Relaxed crystal structures

Sr6ScAl(BO3)6 (R-3), relaxed in r2SCAN0:
{"group": "R-3", "cell": {"a": 11.985, "c": 8.961}, "sites": [["Sr", "18f", 0.0401, 0.4726, 0.3047], ["Sc", "3a", 0, 0, 0], ["Al", "3b", 0, 0, 0.5], ["B", "18f", 0.0557, 0.186, 0.239], ["O", "18f", 0.0105, 0.2636, 0.1916], ["O", "18f", 0.028, 0.8757, 0.1431], ["O", "18f", 0.0438, 0.1498, 0.3861]]}

SrB4O7 (Pmn21), relaxed in r2SCAN0:
{"group": "Pmn2_1", "cell": {"a": 10.664, "b": 4.403, "c": 4.211}, "sites": [["Sr", "2a", 0, 0.2127, 0], ["B", "4b", 0.1218, 0.6744, 0.4706], ["B", "4b", 0.2489, 0.8222, 0.9946], ["O", "2a", 0, 0.772, 0.5763], ["O", "4b", 0.1356, 0.727, 0.1344], ["O", "4b", 0.1417, 0.3573, 0.5415], ["O", "4b", 0.2221, 0.8684, 0.638]]}

SrAl2O4 (P21), relaxed in r2SCAN0:
{"group": "P2_1", "cell": {"a": 5.137, "b": 8.766, "c": 8.407, "beta": 93.49}, "sites": [["Sr", "2a", 0.1992, 0, 0.0303], ["Sr", "2a", 0.2514, 0.9928, 0.4897], ["Al", "2a", 0.2004, 0.3228, 0.3198], ["Al", "2a", 0.2225, 0.3246, 0.708], ["Al", "2a", 0.2711, 0.6545, 0.2001], ["Al", "2a", 0.2881, 0.6618, 0.81], ["O", "2a", 0.0624, 0.1982, 0.8276], ["O", "2a", 0.0972, 0.8269, 0.794], ["O", "2a", 0.1022, 0.509, 0.7324], ["O", "2a", 0.1192, 0.2755, 0.5129], ["O", "2a", 0.3441, 0.5023, 0.3275], ["O", "2a", 0.3528, 0.6066, 0.0081], ["O", "2a", 0.4087, 0.177, 0.2683], ["O", "2a", 0.437, 0.8212, 0.2639]]}

SrO (Fm-3m), relaxed in r2SCAN0:
{"group": "Fm-3m", "cell": {"a": 5.136}, "sites": [["Sr", "4a", 0, 0, 0], ["O", "4b", 0.5, 0.5, 0.5]]}
